Relaxed surfaces of PbTe2 (Pnnm)

Miller indices refer to the conventional cell with roughly a = 6.3 Å, b = 7.8 Å, c = 4.7 Å. A slab's termination, or an adsorbate's site, needn't be the most stable one. Unless it was free, the lattice is the bulk crystal's, which may come from another functional.

A (010) slab (4 Pb and 8 Te atoms), relaxed in r2SCAN+rVV10:
12
Lattice="4.7106 0 0 0 6.1236 0 0 0 28.2258" pbc="T T F"
Te 0 0.979 7.469
Pb 2.355 3.049 8.093
Te 0 5.049 9.285
Te 2.355 2.059 10.955
Pb 0 0.082 12.125
Te 2.355 4.092 12.823
Te 0 1.03 15.403
Pb 2.355 3.144 16.101
Te 0 5.12 17.271
Te 2.355 1.987 18.94
Pb 0 6.111 20.133
Te 2.355 4.041 20.756

A (221) slab (10 Pb and 20 Te atoms), relaxed in r2SCAN+rVV10 with the first 12 atoms held:
30
Lattice="10.0502 0 0 3.7311 10.5989 0 0 0 24.349" pbc="T T F"
Pb 11.344 8.244 10.665
Te 10.835 5.15 11.526
Te 4.341 7.76 11.602
Pb 6.319 10.337 11.744
Te 4.566 2.315 11.886
Te 8.123 4.925 11.962
Pb 7.613 1.832 12.823
Te 10.835 9.337 13.684
Te 0.61 1.349 13.76
Pb 2.588 3.925 13.902
Te 4.566 6.502 14.044
Te 8.123 9.113 14.12
Te 8.387 4.726 7.595
Te 11.733 7.403 7.585
Te 4.391 8.057 7.559
Te 7.537 9.683 7.631
Pb 6.981 2.026 7.746
Pb 11.201 4.477 8.547
Te 1.263 0.055 8.637
Te 4.549 3.181 9.281
Pb 6.312 5.998 9.547
Te 8.512 0.683 9.901
Te 8.257 8.466 9.973
Pb 7.862 5.673 14.985
Pb 12.383 7.752 15.811
Te 7.215 2.703 15.856
Te 10.689 5.29 15.96
Te 1.003 0.146 16.2
Te 4.483 2.885 16.235
Pb 7.64 10.59 16.741

A (111) slab (20 Pb and 40 Te atoms), relaxed in r2SCAN+rVV10 with the first 30 atoms held:
60
Lattice="9.2573 0 0 4.4632 14.6892 0 0 0 31.3251" pbc="T T F"
Te 7.096 4.486 11.496
Te 4.699 11.831 11.496
Te 2.468 3.635 12.059
Te 9.328 10.98 12.059
Pb 2.066 6.717 13.016
Pb 8.926 14.061 13.016
Te 4.062 2.454 13.972
Te 10.922 9.799 13.972
Te 8.691 1.603 14.536
Te 6.293 8.947 14.536
Pb 6.695 4.164 14.706
Pb 4.298 11.509 14.706
Te 4.699 6.725 14.877
Te 11.559 14.07 14.877
Te 9.328 5.874 15.44
Te 6.931 13.219 15.44
Pb 2.066 1.611 16.397
Pb 8.926 8.956 16.397
Te 1.665 4.693 17.353
Te 8.525 12.038 17.353
Te 6.293 3.842 17.917
Te 3.896 11.186 17.917
Pb 4.298 6.403 18.087
Pb 11.158 13.748 18.087
Te 4.699 1.62 18.258
Te 11.559 8.964 18.258
Te 9.328 0.769 18.821
Te 6.931 8.113 18.821
Pb 8.926 3.85 19.778
Pb 6.529 11.195 19.778
Te 12.848 13.245 7.253
Te 9.218 1.19 7.521
Te 9.445 11.065 7.569
Pb 6.577 13.167 7.767
Te 6.998 10.027 8.204
Pb 9.341 7.139 8.608
Te 10.547 4.361 8.676
Te 4.157 1.079 9.14
Te 11.723 8.929 9.058
Pb 4.189 4.27 9.655
Pb 11.338 12.213 9.81
Pb 9.25 2.105 10.457
Te 6.318 0.517 10.743
Te 4.191 7.413 10.689
Te 6.531 13.931 10.709
Pb 6.564 9.383 11.274
Te 8.498 6.85 11.545
Te 8.316 6.887 20.84
Te 6.035 14.224 20.768
Te 3.818 5.368 21.024
Pb 3.734 2.114 21.308
Pb 11.328 8.786 21.327
Te 10.698 13.533 21.29
Te 9.358 11.141 21.614
Te 6.642 3.171 22.066
Te 4.605 10.164 22.084
Te 1.373 3.709 22.571
Pb 6.092 6.076 22.789
Pb 4.009 13.065 22.806
Te 8.634 2.01 23.593

A (111) slab (20 Pb and 40 Te atoms), relaxed in r2SCAN+rVV10 with the first 30 atoms held:
60
Lattice="9.2573 0 0 4.4632 14.6892 0 0 0 31.3251" pbc="T T F"
Te 7.096 4.486 11.496
Te 4.699 11.831 11.496
Te 2.468 3.635 12.059
Te 9.328 10.98 12.059
Pb 2.066 6.717 13.016
Pb 8.926 14.061 13.016
Te 4.062 2.454 13.972
Te 10.922 9.799 13.972
Te 8.691 1.603 14.536
Te 6.293 8.947 14.536
Pb 6.695 4.164 14.706
Pb 4.298 11.509 14.706
Te 4.699 6.725 14.877
Te 11.559 14.07 14.877
Te 9.328 5.874 15.44
Te 6.931 13.219 15.44
Pb 2.066 1.611 16.397
Pb 8.926 8.956 16.397
Te 1.665 4.693 17.353
Te 8.525 12.038 17.353
Te 6.293 3.842 17.917
Te 3.896 11.186 17.917
Pb 4.298 6.403 18.087
Pb 11.158 13.748 18.087
Te 4.699 1.62 18.258
Te 11.559 8.964 18.258
Te 9.328 0.769 18.821
Te 6.931 8.113 18.821
Pb 8.926 3.85 19.778
Pb 6.529 11.195 19.778
Te 12.861 13.282 7.252
Te 9.248 1.225 7.52
Te 9.452 10.981 7.539
Pb 6.581 13.163 7.763
Te 6.969 10.045 8.197
Pb 9.329 7.126 8.613
Te 10.56 4.366 8.679
Te 11.705 8.924 9.047
Te 4.172 1.079 9.142
Pb 4.2 4.261 9.667
Pb 11.334 12.198 9.795
Pb 9.255 2.092 10.458
Te 4.181 7.413 10.69
Te 6.534 13.927 10.708
Te 6.329 0.517 10.753
Pb 6.555 9.385 11.269
Te 8.497 6.851 11.558
Te 8.327 6.891 20.835
Te 6.038 14.224 20.765
Te 3.835 5.35 21.02
Pb 3.749 2.094 21.309
Pb 11.333 8.794 21.329
Te 10.691 13.543 21.291
Te 9.359 11.145 21.609
Te 6.65 3.175 22.08
Te 4.604 10.177 22.09
Te 1.391 3.701 22.56
Pb 6.101 6.085 22.787
Pb 4.004 13.079 22.808
Te 8.651 2.013 23.597

A (301) slab (12 Pb and 24 Te atoms), relaxed in r2SCAN+rVV10 with the first 14 atoms held:
36
Lattice="7.9691 0 0 0 15.4016 0 0 0 25.6576" pbc="T T F"
Pb 3.985 0.944 10.956
Pb 0 8.645 10.956
Te 0.926 0.538 11.892
Te 7.043 5.672 11.892
Te 3.059 8.239 11.892
Te 4.911 13.373 11.892
Pb 3.985 5.266 12.829
Pb 0 12.967 12.829
Te 4.911 2.293 13.765
Te 0.926 4.86 13.765
Te 7.043 9.994 13.765
Te 3.059 12.561 13.765
Pb 0 1.888 14.702
Pb 3.985 9.588 14.702
Pb 0.334 15.234 7.465
Te 0.036 7.492 8.066
Te 3.203 15.101 8.109
Te 7.41 12.497 8.209
Te 5.54 6.448 8.834
Pb 4.049 12.408 9.101
Pb 0.397 4.441 9.353
Te 4.646 8.961 9.776
Te 7.226 1.379 9.905
Te 3.218 3.99 10.04
Te 1.184 11.553 10.108
Te 5.169 6.68 15.55
Te 7.203 14.243 15.618
Te 3.241 1.452 15.752
Te 0.661 9.272 15.882
Pb 4.382 13.792 16.304
Pb 0.065 5.825 16.557
Te 1.555 11.785 16.824
Te 3.425 5.736 17.449
Te 7.187 3.132 17.548
Te 4.021 10.741 17.592
Pb 4.319 2.998 18.193

A (111) slab (10 Pb and 20 Te atoms), relaxed in r2SCAN+rVV10 with the first 14 atoms held:
30
Lattice="7.7258 0 0 2.8722 8.8004 0 0 0 30.7614" pbc="T T F"
Te 5.036 3.474 11.496
Pb 1.981 4.048 12.452
Te 6.653 4.623 13.408
Te 8.899 8.759 13.972
Pb 5.844 7.656 14.143
Te 2.79 6.554 14.313
Te 2.163 1.89 14.877
Pb 6.835 2.464 15.833
Te 3.781 3.039 16.789
Te 6.026 7.175 17.353
Pb 2.972 6.072 17.524
Te 7.644 4.97 17.694
Te 7.017 0.305 18.258
Pb 3.963 0.88 19.214
Te 3.894 3.003 7.476
Te 5.586 0.846 7.551
Pb 0.963 1.791 7.985
Te 7.944 4.726 8.022
Pb 4.992 5.32 9.087
Te 9.521 6.052 9.875
Pb 5.543 0.219 10.58
Te 0.824 1.466 10.977
Te 5.383 8.088 10.953
Te 0.961 1.406 20.128
Te 3.114 5.633 20.679
Pb 7.793 4.528 20.771
Te 6.687 7.381 21.46
Te 4.685 2.929 21.552
Pb 3.62 8.059 22.322
Te 5.46 0.408 22.751

A (311) slab (12 Pb and 24 Te atoms), relaxed in r2SCAN+rVV10 with the first 14 atoms held:
36
Lattice="9.2573 0 0 2.0662 13.6197 0 0 0 26.2708" pbc="T T F"
Pb 6.695 9.49 11.068
Te 4.062 7.641 11.28
Te 9.493 1.8 11.768
Pb 4.463 4.491 11.98
Te 8.691 7.182 12.192
Te 4.865 1.341 12.68
Pb 4.298 13.112 12.891
Te 10.922 11.263 13.103
Te 7.096 5.422 13.591
Pb 2.066 8.113 13.803
Te 6.293 10.804 14.015
Te 2.468 4.963 14.503
Pb 9.092 3.114 14.715
Te 6.459 1.265 14.926
Te 5.259 3.046 7.349
Te 8.851 0.372 7.638
Pb 1.888 2.286 7.651
Pb 2.357 11.133 8.43
Te 4.129 0.556 8.493
Te 2.742 7.291 8.918
Pb 9.236 6.066 9.418
Te 6.554 3.97 9.57
Te 4.787 11.84 9.995
Pb 7.034 0.817 10.082
Te 1.675 3.732 10.395
Te 9.457 11.144 10.635
Te 4.879 8.791 15.218
Pb 9.113 11.423 15.572
Te 1.677 0.748 15.823
Te 2.875 11.792 16.201
Te 9.628 8.535 16.346
Pb 7.168 6.75 16.42
Te 4.297 4.741 16.712
Pb 4.607 1.88 17.228
Te 8.89 4.384 17.58
Te 6.552 3.699 18.805

A (311) slab (12 Pb and 24 Te atoms), relaxed in r2SCAN+rVV10 with the first 14 atoms held:
36
Lattice="9.2573 0 0 2.0662 13.6197 0 0 0 26.2708" pbc="T T F"
Pb 6.695 9.49 11.068
Te 4.062 7.641 11.28
Te 9.493 1.8 11.768
Pb 4.463 4.491 11.98
Te 8.691 7.182 12.192
Te 4.865 1.341 12.68
Pb 4.298 13.112 12.891
Te 10.922 11.263 13.103
Te 7.096 5.422 13.591
Pb 2.066 8.113 13.803
Te 6.293 10.804 14.015
Te 2.468 4.963 14.503
Pb 9.092 3.114 14.715
Te 6.459 1.265 14.926
Te 5.264 3.007 7.34
Te 8.837 0.391 7.635
Pb 1.904 2.274 7.641
Pb 2.313 11.141 8.435
Te 4.119 0.524 8.506
Te 2.694 7.393 8.934
Pb 9.242 6.053 9.426
Te 6.532 3.989 9.552
Te 4.757 11.82 9.994
Pb 7.025 0.848 10.083
Te 1.687 3.714 10.388
Te 9.428 11.193 10.652
Te 4.885 8.78 15.215
Pb 9.126 11.41 15.58
Te 1.676 0.741 15.832
Te 2.896 11.773 16.194
Pb 7.19 6.739 16.429
Te 9.647 8.524 16.357
Te 4.315 4.749 16.696
Pb 4.617 1.891 17.235
Te 8.895 4.368 17.59
Te 6.55 3.712 18.823

A (201) slab (10 Pb and 20 Te atoms), relaxed in r2SCAN+rVV10 with the first 12 atoms held:
30
Lattice="7.9691 0 0 0 11.2365 0 0 0 27.6835" pbc="T T F"
Te 3.059 0.056 11.488
Pb 3.985 8.205 11.916
Te 4.911 5.118 12.344
Te 0.926 7.649 12.772
Pb 0 4.562 13.2
Te 7.043 1.475 13.628
Te 3.059 4.006 14.056
Pb 3.985 0.919 14.484
Te 4.911 9.068 14.912
Te 0.926 0.362 15.339
Pb 0 8.512 15.767
Te 7.043 5.424 16.195
Te 4.919 7.325 7.163
Pb 7.71 8.202 8.394
Te 6.842 5.41 8.55
Te 2.921 7.409 9.055
Pb 3.841 4.331 9.548
Te 4.889 1.283 9.85
Te 0.862 3.852 10.225
Pb 7.933 0.93 10.718
Te 7.037 9.031 11.261
Te 3.053 7.686 16.422
Pb 3.948 4.55 16.966
Te 4.847 1.629 17.458
Te 0.905 4.198 17.834
Pb 7.826 1.149 18.135
Te 6.906 9.308 18.628
Te 2.857 0.071 19.134
Pb 3.726 8.515 19.29
Te 0.934 9.393 20.521

A (221) slab (20 Pb and 40 Te atoms), relaxed in r2SCAN+rVV10 with the first 22 atoms held:
60
Lattice="11.2365 0 0 4.562 18.9598 0 0 0 25.2103" pbc="T T F"
Te 7.649 4.551 10.589
Te 4.312 14.031 10.589
Te 11.293 2.063 10.665
Te 7.956 11.543 10.665
Pb 8.205 1.517 11.526
Pb 4.868 10.997 11.526
Te 5.118 0.97 12.387
Te 13.017 10.45 12.387
Te 5.424 7.962 12.463
Te 13.324 17.442 12.463
Pb 8.512 6.952 12.605
Pb 5.174 16.432 12.605
Te 11.599 5.942 12.747
Te 8.262 15.422 12.747
Te 4.006 3.454 12.823
Te 11.905 12.934 12.823
Pb 0.919 2.907 13.684
Pb 8.818 12.387 13.684
Te 9.068 2.361 14.546
Te 5.731 11.84 14.546
Te 9.374 9.353 14.621
Te 6.037 18.833 14.621
Pb 4.597 17.577 7.624
Te 4.009 7.335 7.95
Te 12.919 17.144 8.138
Te 5.34 14.756 8.158
Te 3.97 3.225 8.439
Te 11.738 12.668 8.439
Te 7.564 0.802 8.489
Pb 8.777 13.415 8.531
Pb 1.119 4.137 8.608
Te 3.813 9.973 8.599
Te 9.13 5.989 8.801
Pb 4.543 0.42 9.371
Pb 12.047 9.86 9.508
Te 8.805 8.681 9.85
Te 5.833 18.567 10.235
Te 9.315 15.929 10.277
Pb 4.692 5.599 10.379
Te 1.745 6.545 10.398
Pb 12.455 14.927 10.403
Te 4.042 7.359 14.812
Pb 12.331 8.305 14.831
Pb 9.13 17.937 14.807
Te 12.27 16.935 14.933
Te 4.516 14.296 14.976
Te 8.219 5.223 15.36
Pb 4.977 4.043 15.702
Pb 12.48 13.484 15.84
Te 7.894 7.915 16.41
Te 1.974 3.931 16.611
Pb 4.668 9.767 16.602
Pb 8.247 0.489 16.68
Te 9.46 13.102 16.721
Te 5.286 1.236 16.771
Te 13.053 10.679 16.772
Te 8.667 15.72 17.073
Te 5.008 18.108 17.053
Te 1.778 6.569 17.26
Pb 5.751 15.287 17.586

A (131) slab (20 Pb and 40 Te atoms), relaxed in r2SCAN+rVV10 with the first 18 atoms held:
60
Lattice="13.7756 0 0 -0.9991 15.4194 0 0 0 25.2424" pbc="T T F"
Te 3.294 1.024 10.851
Te 2.795 8.734 10.851
Pb 7.332 5.339 11.539
Pb 6.833 13.049 11.539
Te 11.87 1.944 12.227
Te 11.37 9.654 12.227
Te 4.278 4.959 12.588
Pb 12.609 6.674 12.621
Te 3.779 12.668 12.588
Pb 12.11 14.383 12.621
Te 7.664 0.679 12.654
Te 7.165 8.389 12.654
Te 0.073 3.693 13.015
Te -0.427 11.403 13.015
Pb 4.61 0.299 13.703
Pb 4.111 8.008 13.703
Te 8.648 4.614 14.392
Te 8.148 12.323 14.392
Pb 12.78 15.327 7.456
Te 3.903 11.901 7.94
Te 4.224 4.444 8.065
Te 0.113 2.906 8.174
Te -0.755 11.91 8.359
Te 9.861 14.975 8.356
Pb 5.256 1.392 8.637
Te 6.503 5.979 8.593
Pb 4.87 8.789 8.595
Te 9.672 7.419 8.798
Te 5.641 13.834 8.787
Pb 11.157 2.647 9.334
Pb 10.572 10.547 9.45
Te 0.421 14.47 9.927
Te 0.759 7.047 10.061
Pb 1.736 11.667 10.177
Pb 2.094 4.072 10.285
Te 7.554 2.268 10.415
Te 6.879 10.02 10.457
Te 10.453 5.557 10.606
Te 9.869 13.436 10.608
Te 1.489 0.081 14.636
Te 1.074 7.621 14.634
Te 4.388 3.37 14.827
Te 4.064 11.037 14.785
Pb 9.849 1.565 14.957
Pb 9.207 9.39 15.066
Te 10.184 14.01 15.182
Te 10.522 6.587 15.315
Pb 0.371 10.51 15.792
Pb 0.786 2.991 15.908
Te 1.271 13.638 16.444
Te 5.303 7.223 16.455
Pb 6.686 4.245 16.605
Pb 6.073 12.268 16.647
Te 4.44 15.078 16.65
Te 1.082 6.082 16.886
Te 11.698 9.147 16.883
Te 11.83 2.732 17.068
Te 7.719 1.193 17.177
Te 7.04 9.156 17.302
Pb 11.939 5.73 17.786
